Relaxed structures from a DFT study of Nb at the coincidence interface of Mo(110) with N-terminated TiN(111)

They can include metastable forms and reference structures, such as a clean host or a free molecule. Learned potentials proposed many of the starting structures, and made any amorphous part.

A slab (Mo82N52NbTi39), relaxed in r2SCAN with the first 40 atoms held:
174
Lattice="7.2762 2.5725 0 -1.819 12.8626 0 0 0 32.88" pbc="T T F"
Ti 1.447 0.794 12.41
Ti 2.827 3.326 12.444
Ti 5.783 3.336 12.438
Ti 1.125 11.125 12.406
Ti 4.052 11.103 12.439
Ti 2.544 13.684 12.387
Ti 5.472 13.695 12.376
Ti -0.108 3.313 12.483
Ti 4.223 5.902 12.506
Ti -0.28 8.522 12.495
Ti 5.615 8.504 12.55
Ti 1.272 5.947 12.568
Ti 2.655 8.497 12.605
N 1.364 2.379 13.618
N 4.292 2.438 13.577
N 1.12 12.862 13.637
N 5.439 15.36 13.578
N 2.763 4.922 13.72
N 5.657 4.893 13.733
N -0.326 10.363 13.742
N 4.077 12.933 13.737
N -0.099 4.889 13.768
N 4.308 7.502 13.803
N 2.532 10.395 13.789
N 5.403 10.395 13.829
N 1.118 7.726 13.937
Mo 1.327 3.854 15.044
Mo 4.039 3.883 15.068
Mo 5.771 6.43 15.09
Mo 2.882 6.502 15.072
Mo 1.113 11.383 15.127
Mo 5.624 13.909 15.115
Mo 2.06 1.147 15.241
Mo 6.667 3.719 15.226
Mo -0.511 8.806 15.199
Mo 3.935 11.397 15.161
Mo 2.918 13.994 15.183
Mo 0.17 6.25 15.302
Mo 4.79 8.903 15.285
Mo 2.164 9.014 15.379
N 1.363 2.517 6.518
N 4.303 2.508 6.506
N 5.699 5.094 6.538
N -0.302 10.194 6.532
N 1.09 12.778 6.502
N 4.032 12.771 6.514
N 5.425 15.36 6.5
N -0.176 5.085 6.577
N 2.761 5.092 6.557
N 1.231 7.635 6.587
N 4.165 7.645 6.586
N 2.636 10.193 6.555
N 5.572 10.198 6.574
Ti -0.104 1.63 7.282
Ti 2.834 1.625 7.273
Ti 1.299 4.21 7.33
Ti 4.235 4.208 7.303
Ti 1.163 9.346 7.35
Ti -0.384 11.911 7.279
Ti 2.557 11.912 7.297
Ti 5.499 11.915 7.321
Ti 3.953 14.485 7.273
Ti -0.234 6.782 7.384
Ti 2.702 6.784 7.378
Ti 5.639 6.787 7.359
Ti 4.104 9.349 7.371
N 1.432 0.797 8.807
N 2.82 3.378 8.849
N 5.766 3.375 8.822
N 1.159 11.055 8.845
N 2.554 13.647 8.806
N 5.497 13.635 8.82
N -0.118 3.372 8.876
N 1.287 5.933 8.916
N 4.218 5.938 8.901
N -0.246 8.485 8.898
N 2.691 8.492 8.919
N 5.624 8.498 8.92
N 4.093 11.053 8.873
Ti 1.372 2.464 9.945
Ti 5.439 15.339 9.949
Ti 4.321 2.475 9.951
Ti 5.705 5.049 9.967
Ti 2.76 5.056 10.002
Ti -0.304 10.201 9.984
Ti 2.642 10.196 10.017
Ti 5.59 10.205 10.049
Ti 1.105 12.769 9.954
Ti 4.034 12.773 9.964
Ti -0.167 5.067 10.06
Ti 1.248 7.635 10.094
Ti 4.176 7.643 10.088
N -0.066 1.634 11.196
N 2.874 1.64 11.173
N 4.272 4.204 11.227
N -0.345 11.935 11.176
N 2.589 11.936 11.207
N 5.526 11.935 11.242
N 3.993 14.505 11.169
N 1.328 4.203 11.272
N -0.212 6.778 11.333
N 2.728 6.773 11.337
N 5.67 6.769 11.3
N 1.194 9.359 11.294
N 4.12 9.353 11.329
Mo 2.982 2.508 17.336
Mo 5.729 2.49 17.341
Mo 0.259 2.514 17.375
Mo 2.099 5.075 17.388
Mo 4.807 5.092 17.383
Mo -0.624 12.756 17.371
Mo 2.095 12.763 17.407
Mo 4.815 12.763 17.414
Mo -0.645 5.049 17.468
Mo 1.178 7.623 17.492
Mo 3.91 7.62 17.485
Mo 0.255 10.207 17.453
Mo 3.001 10.229 17.518
Mo 5.72 10.215 17.492
Mo 2.084 1.209 19.624
Mo 1.2 3.772 19.635
Mo 3.923 3.778 19.626
Mo 6.641 3.779 19.616
Mo -1.578 11.502 19.65
Mo 2.978 14.072 19.643
Mo 0.275 6.339 19.687
Mo 3.009 6.343 19.666
Mo 5.739 6.34 19.658
Mo -0.657 8.919 19.674
Mo 2.081 8.921 19.695
Mo 4.818 8.913 19.699
Mo 1.148 11.501 19.659
Mo 3.884 11.501 19.679
Mo 0.263 2.491 21.862
Mo 2.985 2.492 21.873
Mo 5.711 2.486 21.878
Mo -0.634 5.058 21.89
Mo 2.096 5.053 21.892
Mo 4.816 5.059 21.865
Mo 1.181 7.632 21.895
Mo 3.911 7.631 21.901
Mo 0.268 10.217 21.882
Mo 2.995 10.211 21.888
Mo 5.723 10.216 21.907
Mo -0.651 12.79 21.858
Mo 2.087 12.807 21.877
Mo 4.817 12.792 21.882
Mo 6.645 3.792 24.041
Mo 2.105 1.19 24.095
Mo 1.191 3.773 24.104
Mo 3.941 3.764 24.123
Mo 0.271 6.349 24.137
Mo 3.001 6.345 24.138
Mo -0.656 8.928 24.109
Mo 4.815 8.924 24.142
Mo -1.574 11.527 24.111
Mo 1.159 11.491 24.051
Mo 3.867 11.516 24.129
Mo 2.995 14.072 24.14
Mo 5.738 6.352 24.16
Mo 2.077 8.921 24.166
Mo 0.364 2.43 26.232
Mo 3.072 2.568 26.183
Mo 4.894 5.014 26.205
Mo 2.108 5.059 26.23
Mo 5.705 10.213 26.231
Mo 0.166 10.268 26.237
Mo 2.917 10.261 26.208
Mo 4.739 12.697 26.194
Mo -0.601 5.049 26.264
Mo 1.143 7.651 26.262
Nb 3.911 7.634 26.385
Mo 0.603 12.762 26.393
Mo 5.361 15.378 26.396

A slab (Mo83N52NbTi39), relaxed in r2SCAN with the first 40 atoms held:
175
Lattice="7.2762 2.5725 0 -1.819 12.8626 0 0 0 32.88" pbc="T T F"
Ti 1.447 0.794 12.41
Ti 2.827 3.326 12.444
Ti 5.783 3.336 12.438
Ti 1.125 11.125 12.406
Ti 4.052 11.103 12.439
Ti 2.544 13.684 12.387
Ti 5.472 13.695 12.376
Ti -0.108 3.313 12.483
Ti 4.223 5.902 12.506
Ti -0.28 8.522 12.495
Ti 5.615 8.504 12.55
Ti 1.272 5.947 12.568
Ti 2.655 8.497 12.605
N 1.364 2.379 13.618
N 4.292 2.438 13.577
N 1.12 12.862 13.637
N 5.439 15.36 13.578
N 2.763 4.922 13.72
N 5.657 4.893 13.733
N -0.326 10.363 13.742
N 4.077 12.933 13.737
N -0.099 4.889 13.768
N 4.308 7.502 13.803
N 2.532 10.395 13.789
N 5.403 10.395 13.829
N 1.118 7.726 13.937
Mo 1.327 3.854 15.044
Mo 4.039 3.883 15.068
Mo 5.771 6.43 15.09
Mo 2.882 6.502 15.072
Mo 1.113 11.383 15.127
Mo 5.624 13.909 15.115
Mo 2.06 1.147 15.241
Mo 6.667 3.719 15.226
Mo -0.511 8.806 15.199
Mo 3.935 11.397 15.161
Mo 2.918 13.994 15.183
Mo 0.17 6.25 15.302
Mo 4.79 8.903 15.285
Mo 2.164 9.014 15.379
Nb 4.215 5.974 5.454
N 2.854 5.142 6.423
N 5.612 5.163 6.397
N 4.188 7.548 6.449
N 1.354 2.546 6.514
N -0.295 10.195 6.516
N 2.659 10.181 6.548
N 1.098 12.787 6.486
N 4.039 12.778 6.5
N 5.427 15.396 6.493
N 4.312 2.553 6.551
N -0.172 5.06 6.622
N 1.278 7.614 6.621
N 5.565 10.179 6.558
Ti -0.064 1.606 7.344
Ti 2.836 1.603 7.304
Ti -0.375 11.913 7.295
Ti 2.563 11.921 7.315
Ti 5.501 11.924 7.334
Ti 3.974 14.466 7.31
Ti 1.308 4.191 7.399
Ti -0.243 6.811 7.412
Ti 1.156 9.375 7.375
Ti 4.098 9.401 7.431
Ti 4.27 4.085 7.579
Ti 2.613 6.861 7.658
Ti 5.76 6.857 7.669
N 1.424 0.805 8.751
N -0.106 3.37 8.819
N 2.816 3.391 8.808
N 5.774 3.389 8.781
N 4.09 11.042 8.821
N 1.151 11.051 8.807
N 2.549 13.643 8.775
N 5.486 13.638 8.781
N 1.302 5.93 8.888
N 4.228 5.945 8.909
N -0.247 8.482 8.866
N 2.707 8.489 8.876
N 5.625 8.499 8.873
Ti 1.379 2.505 9.971
Ti 4.326 2.473 9.993
Ti -0.319 10.204 9.997
Ti 2.63 10.184 10.035
Ti 1.099 12.773 9.958
Ti 4.027 12.763 9.972
Ti 5.427 15.361 9.954
Ti -0.128 5.094 10.105
Ti 2.791 5.083 10.094
Ti 5.707 5.078 10.062
Ti 1.237 7.647 10.13
Ti 5.592 10.188 10.065
Ti 4.184 7.629 10.159
N -0.052 1.63 11.203
N 2.871 1.632 11.179
N 4.28 4.197 11.246
N -0.352 11.934 11.169
N 2.581 11.933 11.199
N 5.523 11.929 11.236
N 3.996 14.493 11.173
N 1.333 4.205 11.294
N 5.687 6.784 11.32
N 1.183 9.365 11.303
N 4.116 9.361 11.337
N -0.214 6.793 11.357
N 2.724 6.785 11.358
Mo 2.982 2.507 17.337
Mo 5.729 2.489 17.34
Mo 0.259 2.512 17.374
Mo 2.1 5.075 17.389
Mo 4.808 5.092 17.383
Mo -0.622 12.756 17.375
Mo 2.095 12.764 17.408
Mo 4.817 12.764 17.418
Mo -0.645 5.049 17.469
Mo 1.177 7.624 17.497
Mo 3.908 7.619 17.484
Mo 0.256 10.208 17.455
Mo 3.001 10.23 17.521
Mo 5.72 10.216 17.494
Mo 2.086 1.21 19.627
Mo 1.203 3.774 19.638
Mo 3.925 3.778 19.626
Mo 6.644 3.78 19.619
Mo 2.98 14.073 19.646
Mo 0.277 6.34 19.683
Mo 3.01 6.343 19.665
Mo 5.742 6.339 19.656
Mo -0.657 8.919 19.678
Mo 2.081 8.924 19.695
Mo 4.82 8.914 19.698
Mo -1.577 11.505 19.653
Mo 1.148 11.502 19.664
Mo 3.884 11.505 19.679
Mo 0.264 2.488 21.862
Mo 2.986 2.493 21.877
Mo 5.712 2.486 21.883
Mo -0.634 5.059 21.891
Mo 2.096 5.051 21.887
Mo 4.817 5.059 21.866
Mo 1.184 7.633 21.896
Mo 3.913 7.633 21.898
Mo 0.27 10.222 21.884
Mo 2.998 10.212 21.889
Mo 5.727 10.221 21.902
Mo -0.649 12.792 21.866
Mo 2.089 12.808 21.882
Mo 4.819 12.795 21.887
Mo 2.108 1.192 24.103
Mo 1.197 3.783 24.111
Mo 3.942 3.768 24.127
Mo 6.645 3.796 24.051
Mo 0.273 6.351 24.139
Mo 3.008 6.351 24.14
Mo 5.749 6.351 24.15
Mo -0.657 8.922 24.117
Mo 4.813 8.921 24.144
Mo -1.574 11.529 24.121
Mo 1.163 11.491 24.062
Mo 3.87 11.516 24.134
Mo 2.996 14.074 24.147
Mo 2.07 8.925 24.156
Mo 0.362 2.44 26.23
Mo 3.071 2.578 26.189
Mo 2.118 5.069 26.235
Mo 4.882 5.058 26.212
Mo 2.933 10.222 26.215
Mo 5.7 10.206 26.236
Mo 0.172 10.26 26.236
Mo 4.746 12.69 26.201
Mo -0.628 5.055 26.26
Mo 1.175 7.647 26.259
Mo 3.913 7.637 26.258
Mo 0.6 12.761 26.402
Mo 5.366 15.383 26.406

A slab (Mo82N52NbTi39), relaxed in r2SCAN with the first 40 atoms held:
174
Lattice="7.2762 2.5725 0 -1.819 12.8626 0 0 0 32.88" pbc="T T F"
Ti 1.447 0.794 12.41
Ti 2.827 3.326 12.444
Ti 5.783 3.336 12.438
Ti 1.125 11.125 12.406
Ti 4.052 11.103 12.439
Ti 2.544 13.684 12.387
Ti 5.472 13.695 12.376
Ti -0.108 3.313 12.483
Ti 4.223 5.902 12.506
Ti -0.28 8.522 12.495
Ti 5.615 8.504 12.55
Ti 1.272 5.947 12.568
Ti 2.655 8.497 12.605
N 1.364 2.379 13.618
N 4.292 2.438 13.577
N 1.12 12.862 13.637
N 5.439 15.36 13.578
N 2.763 4.922 13.72
N 5.657 4.893 13.733
N -0.326 10.363 13.742
N 4.077 12.933 13.737
N -0.099 4.889 13.768
N 4.308 7.502 13.803
N 2.532 10.395 13.789
N 5.403 10.395 13.829
N 1.118 7.726 13.937
Mo 1.327 3.854 15.044
Mo 4.039 3.883 15.068
Mo 5.771 6.43 15.09
Mo 2.882 6.502 15.072
Mo 1.113 11.383 15.127
Mo 5.624 13.909 15.115
Mo 2.06 1.147 15.241
Mo 6.667 3.719 15.226
Mo -0.511 8.806 15.199
Mo 3.935 11.397 15.161
Mo 2.918 13.994 15.183
Mo 0.17 6.25 15.302
Mo 4.79 8.903 15.285
Mo 2.164 9.014 15.379
N 1.363 2.516 6.519
N 4.303 2.508 6.507
N 5.699 5.094 6.538
N -0.302 10.194 6.533
N 1.09 12.778 6.503
N 4.032 12.771 6.515
N 5.425 15.36 6.5
N -0.176 5.085 6.577
N 2.76 5.092 6.558
N 1.231 7.635 6.587
N 4.165 7.645 6.587
N 2.636 10.193 6.555
N 5.572 10.198 6.574
Ti -0.104 1.63 7.283
Ti 2.834 1.625 7.273
Ti 1.299 4.21 7.331
Ti 4.235 4.208 7.304
Ti -0.384 11.911 7.28
Ti 2.557 11.912 7.297
Ti 5.499 11.915 7.321
Ti 3.953 14.485 7.274
Ti -0.235 6.782 7.384
Ti 2.702 6.784 7.379
Ti 5.639 6.787 7.36
Ti 1.163 9.346 7.35
Ti 4.104 9.349 7.372
N 1.432 0.797 8.807
N 2.82 3.378 8.849
N 5.766 3.375 8.822
N 1.159 11.055 8.845
N 2.554 13.647 8.806
N 5.497 13.635 8.82
N -0.118 3.372 8.877
N 1.287 5.933 8.917
N 4.218 5.938 8.901
N -0.246 8.485 8.899
N 2.691 8.492 8.92
N 5.625 8.498 8.921
N 4.093 11.053 8.873
Ti 1.372 2.464 9.946
Ti 5.439 15.339 9.95
Ti 4.321 2.475 9.951
Ti 5.705 5.048 9.968
Ti 2.76 5.055 10.002
Ti -0.304 10.201 9.984
Ti 2.642 10.196 10.017
Ti 5.59 10.205 10.049
Ti 1.105 12.769 9.954
Ti 4.034 12.773 9.964
Ti -0.167 5.066 10.06
Ti 1.248 7.635 10.095
Ti 4.177 7.643 10.088
N -0.066 1.634 11.196
N 2.874 1.64 11.173
N 4.273 4.204 11.227
N -0.345 11.935 11.176
N 2.589 11.936 11.207
N 5.526 11.935 11.243
N 3.993 14.505 11.169
N 1.329 4.203 11.272
N -0.211 6.778 11.333
N 2.728 6.773 11.337
N 5.67 6.769 11.3
N 1.194 9.359 11.294
N 4.12 9.353 11.329
Mo 2.981 2.507 17.336
Mo 5.728 2.488 17.34
Mo 0.258 2.512 17.375
Mo 2.099 5.075 17.388
Mo 4.807 5.092 17.383
Mo -0.623 12.755 17.373
Mo 2.094 12.762 17.406
Mo 4.815 12.761 17.416
Mo -0.646 5.048 17.468
Mo 1.175 7.623 17.494
Mo 3.908 7.62 17.484
Mo 0.254 10.206 17.453
Mo 2.998 10.228 17.519
Mo 5.719 10.215 17.493
Mo 2.083 1.206 19.624
Mo 1.199 3.772 19.637
Mo 3.921 3.776 19.623
Mo 6.641 3.778 19.616
Mo 2.977 14.07 19.642
Mo 0.273 6.34 19.685
Mo 3.005 6.341 19.665
Mo 5.738 6.338 19.655
Mo -0.659 8.916 19.681
Mo 2.078 8.92 19.697
Mo 4.816 8.911 19.697
Mo -1.578 11.501 19.651
Mo 1.145 11.497 19.663
Mo 3.884 11.5 19.681
Mo 0.259 2.488 21.856
Mo 2.985 2.49 21.871
Mo 5.712 2.484 21.876
Mo 2.092 5.048 21.886
Mo -0.638 5.057 21.892
Mo 4.813 5.057 21.864
Mo 1.177 7.63 21.903
Mo 3.908 7.63 21.904
Mo 0.265 10.216 21.888
Mo 2.994 10.201 21.889
Mo 5.724 10.216 21.909
Mo -0.653 12.789 21.859
Mo 2.081 12.797 21.874
Mo 4.81 12.791 21.884
Mo 6.643 3.795 24.043
Mo 2.109 1.199 24.075
Mo 1.194 3.774 24.114
Mo 3.942 3.767 24.121
Mo 0.265 6.339 24.141
Mo 3.001 6.343 24.141
Mo -0.678 8.92 24.136
Mo -1.566 11.526 24.122
Mo 1.157 11.486 24.057
Mo 3.859 11.505 24.117
Mo 3.004 14.076 24.143
Mo 5.745 6.343 24.151
Mo 2.049 8.924 24.173
Mo 4.804 8.908 24.151
Mo 0.357 2.422 26.224
Mo 3.099 2.519 26.165
Mo 4.87 5.042 26.213
Mo 2.105 5.057 26.231
Mo 2.952 10.209 26.22
Mo 5.696 10.193 26.229
Mo 4.582 12.733 26.175
Mo -0.64 5.034 26.265
Mo 1.174 7.597 26.268
Mo 3.903 7.621 26.265
Nb 0.112 10.258 26.385
Mo 0.618 12.769 26.355
Mo 5.275 15.36 26.374

A slab (Mo82N52NbTi39), relaxed in r2SCAN with the first 40 atoms held:
174
Lattice="7.2762 2.5725 0 -1.819 12.8626 0 0 0 32.88" pbc="T T F"
Ti 1.447 0.794 12.41
Ti 2.827 3.326 12.444
Ti 5.783 3.336 12.438
Ti 1.125 11.125 12.406
Ti 4.052 11.103 12.439
Ti 2.544 13.684 12.387
Ti 5.472 13.695 12.376
Ti -0.108 3.313 12.483
Ti 4.223 5.902 12.506
Ti -0.28 8.522 12.495
Ti 5.615 8.504 12.55
Ti 1.272 5.947 12.568
Ti 2.655 8.497 12.605
N 1.364 2.379 13.618
N 4.292 2.438 13.577
N 1.12 12.862 13.637
N 5.439 15.36 13.578
N 2.763 4.922 13.72
N 5.657 4.893 13.733
N -0.326 10.363 13.742
N 4.077 12.933 13.737
N -0.099 4.889 13.768
N 4.308 7.502 13.803
N 2.532 10.395 13.789
N 5.403 10.395 13.829
N 1.118 7.726 13.937
Mo 1.327 3.854 15.044
Mo 4.039 3.883 15.068
Mo 5.771 6.43 15.09
Mo 2.882 6.502 15.072
Mo 1.113 11.383 15.127
Mo 5.624 13.909 15.115
Mo 2.06 1.147 15.241
Mo 6.667 3.719 15.226
Mo -0.511 8.806 15.199
Mo 3.935 11.397 15.161
Mo 2.918 13.994 15.183
Mo 0.17 6.25 15.302
Mo 4.79 8.903 15.285
Mo 2.164 9.014 15.379
N 1.363 2.516 6.519
N 4.303 2.508 6.507
N 5.698 5.094 6.538
N -0.303 10.194 6.533
N 1.09 12.778 6.503
N 4.032 12.771 6.515
N 5.425 15.36 6.5
N -0.176 5.085 6.577
N 2.76 5.092 6.558
N 1.231 7.635 6.587
N 4.165 7.645 6.587
N 2.636 10.193 6.555
N 5.572 10.198 6.574
Ti -0.105 1.63 7.283
Ti 2.834 1.625 7.273
Ti 1.299 4.21 7.33
Ti 4.235 4.208 7.304
Ti -0.384 11.911 7.28
Ti 2.557 11.912 7.297
Ti 5.498 11.915 7.321
Ti 3.953 14.485 7.273
Ti -0.235 6.781 7.384
Ti 2.702 6.784 7.378
Ti 5.639 6.787 7.359
Ti 1.163 9.346 7.35
Ti 4.104 9.349 7.372
N 1.432 0.797 8.807
N 2.819 3.378 8.849
N 5.766 3.375 8.823
N 1.159 11.055 8.845
N 2.554 13.647 8.806
N 5.497 13.635 8.82
N -0.118 3.372 8.877
N 1.287 5.934 8.917
N 4.218 5.938 8.901
N -0.246 8.485 8.899
N 2.691 8.492 8.92
N 5.625 8.498 8.921
N 4.093 11.053 8.873
Ti 1.372 2.464 9.946
Ti 5.439 15.339 9.949
Ti 4.321 2.474 9.951
Ti 5.705 5.048 9.968
Ti 2.76 5.055 10.001
Ti -0.303 10.201 9.984
Ti 2.642 10.196 10.017
Ti 5.591 10.205 10.05
Ti 1.105 12.769 9.954
Ti 4.034 12.773 9.964
Ti -0.168 5.066 10.06
Ti 1.249 7.634 10.095
Ti 4.177 7.643 10.088
N -0.066 1.634 11.197
N 2.874 1.64 11.173
N 4.273 4.204 11.227
N -0.345 11.935 11.176
N 2.589 11.936 11.207
N 5.526 11.935 11.243
N 3.993 14.505 11.169
N 1.329 4.203 11.272
N -0.211 6.778 11.333
N 2.728 6.773 11.337
N 5.67 6.769 11.3
N 1.194 9.359 11.294
N 4.12 9.353 11.33
Mo 2.981 2.507 17.338
Mo 5.728 2.49 17.341
Mo 0.259 2.512 17.375
Mo 2.099 5.074 17.388
Mo 4.807 5.091 17.382
Mo -0.624 12.756 17.372
Mo 2.095 12.764 17.407
Mo 4.815 12.762 17.415
Mo -0.645 5.048 17.468
Mo 1.177 7.622 17.493
Mo 3.909 7.618 17.485
Mo 0.254 10.207 17.453
Mo 2.999 10.229 17.517
Mo 5.719 10.214 17.492
Mo 2.082 1.209 19.627
Mo 1.2 3.772 19.64
Mo 3.922 3.776 19.626
Mo 6.64 3.777 19.616
Mo 2.976 14.07 19.643
Mo 0.275 6.337 19.683
Mo 3.008 6.341 19.667
Mo 5.74 6.337 19.661
Mo -0.658 8.916 19.675
Mo 2.079 8.918 19.695
Mo 4.818 8.913 19.694
Mo -1.58 11.502 19.65
Mo 1.145 11.499 19.659
Mo 3.883 11.502 19.677
Mo 0.263 2.489 21.867
Mo 2.985 2.487 21.875
Mo 5.71 2.486 21.881
Mo 2.092 5.048 21.889
Mo -0.639 5.058 21.891
Mo 4.814 5.056 21.866
Mo 1.179 7.629 21.896
Mo 3.906 7.624 21.905
Mo 0.265 10.218 21.88
Mo 2.995 10.207 21.884
Mo 5.722 10.214 21.903
Mo -0.652 12.788 21.86
Mo 2.086 12.805 21.877
Mo 4.815 12.792 21.882
Mo 6.638 3.782 24.044
Mo 2.101 1.187 24.092
Mo 1.19 3.774 24.107
Mo 3.93 3.771 24.13
Mo 0.277 6.341 24.148
Mo 3.006 6.353 24.139
Mo -0.663 8.918 24.111
Mo 4.81 8.923 24.138
Mo -1.576 11.524 24.119
Mo 1.16 11.485 24.052
Mo 3.867 11.513 24.129
Mo 2.995 14.068 24.144
Mo 5.746 6.344 24.152
Mo 2.065 8.925 24.154
Mo 0.365 2.418 26.23
Mo 3.098 2.51 26.167
Mo 4.906 5.04 26.209
Mo 2.93 10.231 26.212
Mo 5.691 10.209 26.238
Mo 0.163 10.25 26.235
Mo 4.736 12.684 26.2
Mo -0.663 5.048 26.262
Mo 3.91 7.644 26.253
Mo 1.163 7.671 26.26
Nb 2.112 5.057 26.359
Mo 0.608 12.734 26.392
Mo 5.364 15.374 26.405

A slab (Mo82N52NbTi39), relaxed in r2SCAN with the first 40 atoms held:
174
Lattice="7.2762 2.5725 0 -1.819 12.8626 0 0 0 32.88" pbc="T T F"
Ti 1.447 0.794 12.41
Ti 2.827 3.326 12.444
Ti 5.783 3.336 12.438
Ti 1.125 11.125 12.406
Ti 4.052 11.103 12.439
Ti 2.544 13.684 12.387
Ti 5.472 13.695 12.376
Ti -0.108 3.313 12.483
Ti 4.223 5.902 12.506
Ti -0.28 8.522 12.495
Ti 5.615 8.504 12.55
Ti 1.272 5.947 12.568
Ti 2.655 8.497 12.605
N 1.364 2.379 13.618
N 4.292 2.438 13.577
N 1.12 12.862 13.637
N 5.439 15.36 13.578
N 2.763 4.922 13.72
N 5.657 4.893 13.733
N -0.326 10.363 13.742
N 4.077 12.933 13.737
N -0.099 4.889 13.768
N 4.308 7.502 13.803
N 2.532 10.395 13.789
N 5.403 10.395 13.829
N 1.118 7.726 13.937
Mo 1.327 3.854 15.044
Mo 4.039 3.883 15.068
Mo 5.771 6.43 15.09
Mo 2.882 6.502 15.072
Mo 1.113 11.383 15.127
Mo 5.624 13.909 15.115
Mo 2.06 1.147 15.241
Mo 6.667 3.719 15.226
Mo -0.511 8.806 15.199
Mo 3.935 11.397 15.161
Mo 2.918 13.994 15.183
Mo 0.17 6.25 15.302
Mo 4.79 8.903 15.285
Mo 2.164 9.014 15.379
N 1.363 2.516 6.519
N 4.303 2.508 6.507
N 5.698 5.094 6.538
N -0.303 10.194 6.533
N 1.09 12.778 6.503
N 4.032 12.771 6.515
N 5.425 15.36 6.5
N -0.176 5.085 6.577
N 2.76 5.092 6.558
N 1.23 7.635 6.587
N 4.164 7.645 6.587
N 2.635 10.193 6.555
N 5.572 10.198 6.574
Ti -0.105 1.63 7.283
Ti 2.834 1.625 7.273
Ti 1.299 4.21 7.33
Ti 4.235 4.208 7.304
Ti -0.384 11.911 7.279
Ti 2.557 11.912 7.297
Ti 5.498 11.915 7.321
Ti 3.952 14.485 7.273
Ti -0.235 6.782 7.385
Ti 2.702 6.784 7.379
Ti 5.639 6.787 7.36
Ti 1.163 9.346 7.35
Ti 4.104 9.349 7.372
N 1.431 0.797 8.807
N 2.819 3.378 8.849
N 5.766 3.376 8.823
N 1.158 11.055 8.845
N 2.554 13.647 8.806
N 5.497 13.635 8.82
N -0.118 3.372 8.877
N 1.287 5.933 8.917
N 4.218 5.938 8.901
N -0.246 8.486 8.899
N 2.691 8.491 8.92
N 5.625 8.498 8.921
N 4.093 11.053 8.874
Ti 1.372 2.464 9.945
Ti 5.44 15.339 9.949
Ti 4.321 2.474 9.951
Ti 5.704 5.048 9.968
Ti 2.76 5.055 10.002
Ti -0.303 10.2 9.984
Ti 2.643 10.196 10.018
Ti 5.591 10.205 10.05
Ti 1.105 12.768 9.954
Ti 4.034 12.773 9.964
Ti -0.168 5.066 10.06
Ti 1.248 7.634 10.095
Ti 4.176 7.643 10.088
N -0.066 1.634 11.197
N 2.874 1.64 11.174
N 4.273 4.204 11.227
N -0.345 11.934 11.176
N 2.589 11.936 11.207
N 5.525 11.936 11.243
N 3.993 14.505 11.169
N 1.329 4.203 11.273
N -0.211 6.778 11.333
N 2.729 6.773 11.338
N 5.67 6.769 11.3
N 1.194 9.359 11.295
N 4.12 9.353 11.33
Mo 2.98 2.506 17.341
Mo 5.729 2.487 17.342
Mo 0.258 2.509 17.376
Mo 2.099 5.072 17.384
Mo 4.807 5.09 17.38
Mo -0.625 12.752 17.377
Mo 2.09 12.759 17.408
Mo 4.811 12.76 17.419
Mo -0.648 5.046 17.471
Mo 1.177 7.622 17.495
Mo 3.908 7.617 17.479
Mo 0.248 10.205 17.451
Mo 2.995 10.227 17.518
Mo 5.717 10.213 17.489
Mo 2.08 1.202 19.622
Mo 1.194 3.76 19.643
Mo 3.921 3.766 19.625
Mo 6.639 3.772 19.616
Mo 2.974 14.065 19.644
Mo 0.273 6.332 19.675
Mo 3.005 6.332 19.664
Mo 5.735 6.331 19.651
Mo -0.663 8.917 19.675
Mo 2.07 8.919 19.692
Mo 4.812 8.912 19.698
Mo -1.58 11.496 19.656
Mo 1.145 11.499 19.67
Mo 3.88 11.499 19.672
Mo 0.265 2.475 21.868
Mo 2.987 2.482 21.878
Mo 5.708 2.481 21.89
Mo -0.637 5.047 21.88
Mo 2.091 5.045 21.872
Mo 4.82 5.044 21.875
Mo 1.174 7.627 21.891
Mo 3.904 7.623 21.882
Mo 0.261 10.219 21.9
Mo 2.987 10.209 21.895
Mo 5.717 10.208 21.889
Mo -0.66 12.782 21.879
Mo 2.073 12.787 21.884
Mo 4.802 12.787 21.891
Mo 2.105 1.188 24.113
Mo 1.169 3.762 24.11
Mo 3.899 3.774 24.117
Mo 6.635 3.755 24.13
Mo 0.27 6.334 24.123
Mo 2.995 6.337 24.123
Mo 5.716 6.344 24.119
Mo -0.654 8.913 24.119
Mo 2.084 8.913 24.127
Mo 4.812 8.915 24.116
Mo -1.565 11.486 24.125
Mo 1.159 11.497 24.136
Mo 3.864 11.507 24.132
Mo 2.986 14.057 24.134
Mo 0.287 2.503 26.238
Mo 5.736 2.513 26.218
Mo 2.991 2.566 26.213
Mo -0.645 5.059 26.238
Mo 4.836 5.075 26.247
Mo 1.154 7.609 26.24
Mo 0.211 10.127 26.207
Mo 3 10.142 26.225
Mo 5.67 10.185 26.233
Mo 4.839 12.79 26.214
Mo 2.119 5.038 26.251
Mo 3.872 7.647 26.251
Nb -0.63 12.77 26.324
